Relaxed structures from a DFT study of Mg on Ga's site at the Ga core of the 30° Shockley partial in GaAs (F-43m)

They can include metastable forms and reference structures, such as a clean host or a free molecule. Learned potentials proposed many of the starting structures, and made any amorphous part.

The defect in the dipole's cell (As288Ga287Mg, charge +1), relaxed in r2SCAN:
576
Lattice="21.4436 -19.6645 0.9696 20.3312 19.6645 -0.8532 0 0 16.0337" pbc="T T T"
As 12.495 9.406 -0.364
Ga 28.722 10.223 -0.281
As 17.196 6.13 -0.182
Ga 26.452 6.946 -0.201
As 19.486 9.395 -0.165
As 26.425 9.393 -0.206
Ga 14.829 10.221 -0.236
Ga 21.801 10.209 -0.157
As 14.848 12.679 -0.216
Ga 24.111 13.478 -0.152
As 21.915 2.85 -0.063
Ga 17.261 3.681 -0.114
Ga 24.214 3.673 -0.09
As 24.151 6.123 -0.145
Ga 19.513 6.943 -0.148
As 21.803 12.662 -0.126
Ga 17.177 13.492 -0.137
As 24.137 15.931 -0.08
As 17.236 15.951 -0.051
Ga 19.567 16.771 -0.026
As 12.97 -0.456 0.143
As 19.736 -0.415 0.074
Ga 15.215 0.414 0.056
Ga 22.039 0.399 0.061
Ga 26.862 -2.873 0.241
As 31.52 -3.634 0.323
Ga 12.989 -2.916 0.287
Ga 10.729 -6.301 0.469
Ga 31.58 -6.087 0.471
As 10.758 -3.893 0.475
As 8.393 -7.009 0.598
Ga 6.099 -2.901 0.717
Mg 33.937 -2.886 0.818
As 6.136 -0.428 0.856
Ga 3.897 0.44 0.962
As 41.204 -0.427 1.101
As 34.314 -0.358 1.214
Ga 38.911 0.408 1.16
As 4.219 2.881 1.199
Ga 6.581 3.683 1.264
As 6.637 6.14 1.367
Ga 34.551 3.796 1.461
As 34.54 6.226 1.52
Ga 32.247 0.71 1.589
Ga 8.983 6.925 1.556
Ga 11.33 10.261 1.611
As 11.428 2.808 1.682
As 32.22 3.087 1.665
As 13.69 6.129 1.72
Ga 29.91 6.993 1.685
As 29.896 9.432 1.702
As 9.582 -0.621 1.762
Ga 13.744 3.674 1.798
Ga 27.66 3.699 1.839
As 27.621 6.146 1.799
Ga 16.018 6.944 1.805
As 16 9.398 1.781
As 22.959 9.39 1.843
Ga 18.323 10.213 1.837
Ga 25.266 10.205 1.806
As 25.262 12.654 1.833
As 18.435 2.855 1.914
As 25.38 2.853 1.921
Ga 20.744 3.672 1.926
As 20.679 6.123 1.865
Ga 22.988 6.939 1.857
As 18.338 12.669 1.867
Ga 20.656 13.486 1.889
As 30.167 -0.403 2.044
Ga 25.544 0.403 2.035
As 20.709 15.942 1.968
Ga 23.023 16.772 1.952
As 16.281 -0.415 2.115
As 23.241 -0.42 2.066
Ga 11.766 0.397 2.075
Ga 18.58 0.408 2.074
As 18.73 -16.787 2.198
Ga 21.046 -15.956 2.169
As 21.109 -13.5 2.246
As 21.047 -3.683 2.194
Ga 16.411 -2.866 2.217
Ga 23.359 -2.872 2.199
Ga 23.43 -12.685 2.258
Ga 16.519 -12.646 2.301
As 16.509 -10.203 2.33
As 23.452 -10.227 2.288
Ga 18.82 -9.395 2.287
Ga 25.777 -9.417 2.332
As 25.77 -6.957 2.308
As 18.794 -6.945 2.273
Ga 21.107 -6.135 2.258
As 14.118 -3.702 2.306
As 28.045 -3.676 2.299
Ga 30.384 -2.885 2.304
Ga 14.157 -6.154 2.35
Ga 28.099 -6.144 2.375
Ga 9.556 -3.009 2.405
As 30.451 -10.264 2.482
Ga 11.877 -9.432 2.464
As 11.862 -6.993 2.494
As 32.795 -6.926 2.517
Ga 7.232 -6.199 2.613
As 7.251 -3.756 2.666
Ga 7.491 0.412 2.743
Ga 35.15 -6.141 2.768
As 35.233 -3.702 2.872
Ga 37.539 -2.91 2.961
As 2.827 -0.427 2.971
Ga 0.543 0.419 3.028
As 37.716 -0.427 3.144
Ga 35.468 0.52 3.204
As 7.796 2.824 3.257
As 35.629 2.952 3.461
Ga 10.17 3.584 3.608
As 10.164 6.067 3.593
Ga 33.391 6.998 3.555
As 12.495 9.403 3.644
Ga 31.033 3.812 3.701
As 31.069 6.233 3.689
Ga 12.493 6.929 3.698
Ga 28.733 10.229 3.719
As 14.928 2.852 3.846
As 17.191 6.122 3.826
Ga 26.456 6.955 3.808
As 19.489 9.392 3.842
As 26.431 9.402 3.8
Ga 14.831 10.205 3.779
As 14.853 12.661 3.804
As 21.918 2.852 3.94
As 28.802 2.892 3.863
Ga 17.254 3.669 3.897
Ga 24.214 3.676 3.917
As 24.156 6.126 3.859
Ga 19.51 6.938 3.861
Ga 21.805 10.21 3.851
As 21.817 12.666 3.88
Ga 17.18 13.484 3.876
Ga 24.129 13.487 3.854
As 24.182 15.946 3.924
Ga 28.962 0.453 4.018
As 17.261 15.943 3.976
Ga 19.578 16.771 3.995
As 19.773 -0.42 4.068
As 26.689 -0.424 4.078
Ga 15.059 0.41 4.088
Ga 22.065 0.402 4.051
As 22.184 -16.784 4.166
Ga 24.514 -15.955 4.179
Ga 17.617 -15.93 4.224
As 17.579 -3.689 4.218
As 24.532 -3.689 4.23
Ga 19.88 -2.87 4.188
As 12.734 -0.435 4.198
As 17.65 -13.479 4.293
As 24.585 -13.5 4.265
Ga 19.964 -12.669 4.259
Ga 26.918 -12.69 4.33
As 19.971 -10.216 4.289
Ga 15.352 -9.406 4.348
Ga 22.289 -9.406 4.289
As 15.328 -6.96 4.339
As 22.27 -6.952 4.272
Ga 17.633 -6.139 4.278
Ga 24.592 -6.146 4.297
Ga 12.941 -2.883 4.298
Ga 26.851 -2.88 4.268
As 13.049 -10.235 4.434
As 26.95 -10.229 4.35
As 29.296 -6.945 4.409
As 31.657 -3.612 4.401
Ga 29.285 -9.419 4.458
Ga 10.67 -6.137 4.485
Ga 31.632 -6.1 4.495
As 10.637 -3.66 4.497
As 8.384 -6.991 4.602
Ga 6.169 -2.903 4.718
Ga 34.046 -2.911 4.833
As 6.412 -0.44 4.814
Ga 4.085 0.414 4.933
As 41.134 -0.425 5.115
As 34.281 -0.421 5.177
Ga 38.845 0.422 5.174
As 4.249 2.871 5.197
Ga 6.597 3.674 5.257
As 6.648 6.135 5.363
Ga 34.54 3.798 5.504
As 34.533 6.225 5.552
Ga 8.988 6.924 5.557
Ga 11.332 10.244 5.624
Ga 32.213 0.66 5.657
As 11.387 2.783 5.713
As 32.222 3.046 5.693
As 13.678 6.11 5.733
Ga 29.899 7.006 5.712
As 29.891 9.441 5.71
Ga 13.725 3.648 5.816
As 27.612 6.151 5.81
Ga 16.012 6.926 5.816
As 16.002 9.382 5.79
As 22.96 9.386 5.85
Ga 18.326 10.203 5.844
Ga 25.266 10.199 5.815
As 25.258 12.647 5.846
As 18.441 2.852 5.917
As 25.365 2.855 5.932
Ga 20.748 3.67 5.932
Ga 27.642 3.705 5.872
As 20.682 6.121 5.87
Ga 22.99 6.936 5.863
As 18.346 12.66 5.872
Ga 20.664 13.483 5.892
Ga 23.04 16.779 5.948
Ga 18.597 0.406 6.044
As 20.729 15.94 5.971
As 16.306 -0.422 6.062
As 23.206 -0.425 6.078
As 30.126 -0.418 6.072
Ga 25.495 0.404 6.057
As 18.721 -16.782 6.214
Ga 21.041 -15.952 6.181
As 21.039 -3.687 6.208
Ga 16.41 -2.872 6.209
Ga 23.349 -2.876 6.212
As 21.104 -13.498 6.257
Ga 16.515 -12.652 6.318
Ga 23.426 -12.678 6.268
As 16.505 -10.207 6.346
As 23.451 -10.223 6.296
Ga 18.816 -9.399 6.3
Ga 25.778 -9.415 6.343
As 25.773 -6.956 6.317
As 18.789 -6.949 6.287
Ga 14.161 -6.158 6.344
Ga 21.102 -6.139 6.27
As 14.119 -3.707 6.283
As 28.066 -3.679 6.304
Ga 11.628 0.384 6.272
Ga 11.875 -9.437 6.439
As 11.864 -6.999 6.434
Ga 28.103 -6.146 6.389
Ga 30.411 -2.882 6.354
As 30.452 -10.265 6.489
As 32.792 -6.944 6.545
Ga 7.227 -6.213 6.632
Ga 9.524 -3.007 6.622
As 7.228 -3.774 6.711
Ga 35.133 -6.155 6.762
As 35.171 -3.685 6.876
Ga 37.528 -2.889 6.942
As 2.86 -0.418 6.906
Ga 7.351 0.434 6.942
Ga 0.568 0.421 6.978
As 37.672 -0.419 7.166
As 9.517 -0.615 7.253
Ga 35.383 0.457 7.296
As 7.759 2.851 7.284
As 35.603 2.909 7.483
Ga 10.15 3.601 7.63
As 10.156 6.079 7.605
Ga 33.37 7.018 7.579
Ga 31.042 3.782 7.746
As 31.061 6.217 7.696
Ga 12.491 6.927 7.708
As 12.496 9.4 7.655
Ga 28.721 10.224 7.73
As 17.201 6.121 7.832
Ga 26.449 6.946 7.825
As 26.424 9.393 7.811
Ga 14.831 10.208 7.777
As 14.856 12.67 7.797
As 14.951 2.849 7.853
As 28.794 2.888 7.871
Ga 17.265 3.674 7.901
Ga 24.209 3.673 7.935
As 24.149 6.123 7.871
Ga 19.517 6.937 7.868
As 19.492 9.389 7.851
Ga 21.805 10.205 7.859
As 21.809 12.658 7.889
Ga 17.188 13.483 7.875
Ga 24.116 13.476 7.863
As 24.146 15.929 7.936
Ga 28.917 0.446 8.034
As 21.91 2.849 7.953
As 17.253 15.942 7.957
Ga 19.584 16.775 7.986
As 19.731 -0.417 8.084
As 26.652 -0.426 8.07
Ga 15.218 0.412 8.072
Ga 22.032 0.399 8.068
As 22.193 -16.785 8.165
Ga 24.524 -15.958 8.177
Ga 17.591 -15.949 8.239
As 17.559 -3.684 8.228
As 24.533 -3.694 8.232
Ga 19.862 -2.867 8.196
As 12.972 -0.457 8.159
As 17.64 -13.495 8.307
As 24.588 -13.503 8.265
Ga 19.955 -12.679 8.271
Ga 26.923 -12.701 8.332
As 19.969 -10.224 8.298
Ga 22.286 -9.412 8.298
As 22.269 -6.958 8.279
Ga 17.62 -6.136 8.289
Ga 24.589 -6.149 8.305
Ga 12.989 -2.916 8.303
Ga 26.853 -2.878 8.272
As 13.026 -10.204 8.448
As 26.951 -10.237 8.357
Ga 15.339 -9.402 8.359
As 15.312 -6.953 8.35
As 29.293 -6.949 8.423
As 31.644 -3.611 8.438
Ga 29.285 -9.424 8.469
Ga 10.729 -6.301 8.484
Ga 31.626 -6.098 8.518
As 10.758 -3.894 8.491
As 8.393 -7.008 8.61
Ga 6.105 -2.902 8.733
Ga 34.005 -2.82 8.865
As 6.138 -0.429 8.869
Ga 3.899 0.441 8.973
As 41.201 -0.423 9.097
Ga 38.907 0.414 9.156
As 4.221 2.882 9.215
As 34.144 -0.367 9.264
Ga 6.583 3.683 9.28
As 6.637 6.139 9.384
Ga 34.487 3.763 9.524
As 34.527 6.2 9.553
Ga 8.983 6.922 9.573
Ga 11.331 10.241 9.635
As 11.428 2.806 9.699
As 32.189 3 9.711
As 13.691 6.124 9.738
Ga 29.895 7.015 9.711
As 29.888 9.448 9.717
As 9.582 -0.621 9.78
Ga 13.745 3.67 9.815
As 27.615 6.143 9.82
Ga 16.021 6.933 9.818
As 16.007 9.385 9.788
Ga 18.328 10.208 9.85
Ga 25.267 10.205 9.825
As 18.436 2.853 9.933
As 25.372 2.855 9.943
Ga 20.745 3.67 9.946
Ga 27.66 3.691 9.899
As 20.68 6.121 9.884
Ga 22.989 6.937 9.877
As 22.961 9.388 9.862
As 18.345 12.663 9.879
As 25.263 12.654 9.851
Ga 20.662 13.483 9.901
As 30.036 -0.421 10.025
As 20.72 15.94 9.977
Ga 23.032 16.772 9.965
As 16.285 -0.415 10.133
As 23.205 -0.426 10.082
Ga 11.767 0.394 10.092
Ga 18.585 0.407 10.092
Ga 25.494 0.403 10.064
As 18.728 -16.789 10.216
Ga 21.044 -15.958 10.184
As 21.033 -3.689 10.207
Ga 16.411 -2.866 10.235
Ga 23.341 -2.878 10.21
As 21.106 -13.504 10.263
Ga 16.502 -12.66 10.326
Ga 23.428 -12.688 10.275
As 16.502 -10.214 10.349
As 23.448 -10.232 10.304
Ga 18.812 -9.403 10.305
Ga 25.774 -9.423 10.349
As 18.787 -6.952 10.289
As 25.764 -6.965 10.325
Ga 21.098 -6.141 10.274
As 14.118 -3.7 10.323
As 28.043 -3.691 10.312
Ga 14.157 -6.152 10.368
Ga 28.09 -6.15 10.4
Ga 9.557 -3.008 10.423
Ga 30.367 -2.847 10.363
Ga 32.164 0.653 10.397
As 30.45 -10.267 10.502
Ga 11.873 -9.426 10.485
As 11.861 -6.988 10.511
As 32.795 -6.947 10.555
Ga 7.233 -6.2 10.629
As 7.253 -3.756 10.684
Ga 35.14 -6.163 10.761
As 35.193 -3.701 10.827
Ga 7.488 0.412 10.76
Ga 37.549 -2.899 10.942
As 2.827 -0.427 10.979
Ga 0.543 0.419 11.033
As 37.779 -0.44 11.146
Ga 35.5 0.369 11.238
As 7.795 2.823 11.274
As 35.618 2.859 11.465
Ga 10.17 3.581 11.625
As 10.164 6.064 11.61
Ga 33.376 7.007 11.574
Ga 31.077 3.852 11.724
As 31.051 6.266 11.704
Ga 12.492 6.923 11.716
As 12.495 9.394 11.665
Ga 28.73 10.236 11.739
As 17.191 6.122 11.845
Ga 26.456 6.956 11.829
As 26.43 9.404 11.819
Ga 14.834 10.194 11.776
As 14.861 12.644 11.79
As 14.929 2.853 11.864
As 28.839 2.862 11.877
Ga 17.255 3.67 11.916
Ga 24.215 3.674 11.942
As 24.156 6.126 11.881
Ga 19.51 6.939 11.879
As 19.489 9.393 11.861
Ga 21.804 10.211 11.868
As 21.815 12.667 11.898
Ga 17.182 13.479 11.884
Ga 24.127 13.488 11.872
As 24.179 15.946 11.943
Ga 28.908 0.383 12.044
As 21.918 2.851 11.963
As 17.258 15.935 11.966
Ga 19.575 16.766 11.993
As 19.772 -0.419 12.093
As 26.627 -0.429 12.095
Ga 15.062 0.41 12.106
Ga 22.064 0.402 12.082
As 22.185 -16.785 12.179
Ga 17.582 -15.958 12.238
Ga 24.515 -15.956 12.194
As 17.578 -3.688 12.236
As 24.507 -3.701 12.234
Ga 19.879 -2.87 12.206
As 12.737 -0.434 12.215
As 17.641 -13.501 12.309
As 24.584 -13.502 12.281
Ga 19.953 -12.682 12.276
Ga 26.917 -12.691 12.347
As 19.964 -10.227 12.305
Ga 22.281 -9.415 12.304
As 22.26 -6.961 12.287
Ga 24.579 -6.155 12.311
Ga 17.633 -6.138 12.296
Ga 12.942 -2.881 12.316
Ga 26.814 -2.88 12.265
As 26.949 -10.231 12.367
Ga 15.351 -9.403 12.365
As 15.328 -6.958 12.356
As 29.297 -6.944 12.426
As 31.656 -3.591 12.424
As 13.049 -10.227 12.451
Ga 29.285 -9.418 12.478
Ga 10.669 -6.132 12.503
Ga 31.629 -6.078 12.521
As 10.638 -3.656 12.516
As 8.383 -6.985 12.621
Ga 6.168 -2.904 12.737
As 6.408 -0.441 12.831
Ga 34.069 -2.888 12.851
Ga 4.078 0.412 12.95
Ga 32.261 0.632 12.897
As 41.16 -0.431 13.127
Ga 38.881 0.412 13.195
As 4.245 2.868 13.214
As 34.389 -0.449 13.267
Ga 6.594 3.672 13.273
As 6.645 6.132 13.38
Ga 34.515 3.776 13.48
As 34.537 6.211 13.55
Ga 8.986 6.922 13.573
Ga 11.327 10.253 13.638
As 11.386 2.783 13.73
As 32.239 2.971 13.66
Ga 29.895 7.024 13.723
As 29.889 9.454 13.732
Ga 13.724 3.649 13.834
As 13.678 6.11 13.752
As 27.617 6.145 13.825
Ga 16.009 6.934 13.832
As 15.996 9.391 13.805
Ga 25.264 10.202 13.833
As 18.44 2.855 13.938
Ga 27.666 3.691 13.856
As 20.681 6.123 13.89
Ga 22.989 6.938 13.882
As 22.958 9.388 13.87
Ga 18.321 10.209 13.86
As 25.255 12.649 13.865
As 18.338 12.666 13.891
Ga 20.657 13.486 13.909
As 30.247 -0.374 13.999
As 25.379 2.854 13.952
Ga 20.748 3.672 13.952
As 20.714 15.942 13.986
Ga 23.028 16.779 13.965
As 16.307 -0.42 14.082
As 23.213 -0.423 14.113
Ga 18.598 0.408 14.068
Ga 25.505 0.402 14.092
As 18.724 -16.787 14.222
Ga 21.038 -15.955 14.193
As 21.04 -3.687 14.226
Ga 16.413 -2.87 14.228
Ga 23.35 -2.875 14.228
As 21.104 -13.501 14.271
Ga 16.511 -12.654 14.327
Ga 23.423 -12.681 14.283
As 23.447 -10.226 14.312
Ga 18.817 -9.399 14.316
As 25.764 -6.961 14.329
As 18.789 -6.948 14.304
Ga 21.102 -6.139 14.287
As 14.121 -3.705 14.301
As 28.022 -3.68 14.284
Ga 30.333 -2.833 14.324
Ga 11.625 0.383 14.289
As 16.507 -10.208 14.36
Ga 25.773 -9.418 14.358
Ga 14.162 -6.155 14.361
Ga 28.09 -6.143 14.397
As 30.45 -10.269 14.506
Ga 11.875 -9.43 14.453
As 11.865 -6.993 14.451
As 32.795 -6.941 14.558
Ga 9.522 -3.007 14.641
Ga 7.226 -6.213 14.653
Ga 35.155 -6.169 14.744
As 7.225 -3.774 14.731
As 35.209 -3.751 14.816
Ga 37.518 -2.917 14.935
As 2.859 -0.419 14.929
Ga 0.566 0.417 15.005
Ga 7.346 0.434 14.96
As 37.743 -0.442 15.188
As 9.513 -0.614 15.271
Ga 35.491 0.476 15.269
As 7.757 2.852 15.301
As 35.632 2.928 15.457
Ga 10.148 3.602 15.647
As 10.155 6.079 15.621
Ga 33.381 7.022 15.569
Ga 31.071 3.782 15.656
As 31.074 6.217 15.693
Ga 12.489 6.934 15.725
As 14.949 2.851 15.871
As 28.825 2.891 15.872
Ga 29.033 0.448 15.973
As 26.737 -0.416 16.088
As 22.188 -16.788 16.182
Ga 24.519 -15.962 16.195
Ga 17.608 -15.936 16.246
As 17.564 -3.681 16.246
As 24.541 -3.685 16.249
Ga 19.869 -2.866 16.216
As 17.652 -13.484 16.317
As 24.583 -13.508 16.281
Ga 19.963 -12.671 16.285
Ga 26.917 -12.708 16.348
As 19.974 -10.218 16.314
Ga 22.291 -9.406 16.315
As 22.274 -6.952 16.296
Ga 17.623 -6.133 16.305
Ga 24.595 -6.143 16.32
As 26.941 -10.247 16.372
Ga 15.344 -9.398 16.371
As 29.27 -6.973 16.429
As 15.315 -6.95 16.366
As 13.031 -10.2 16.458
Ga 29.27 -9.438 16.483
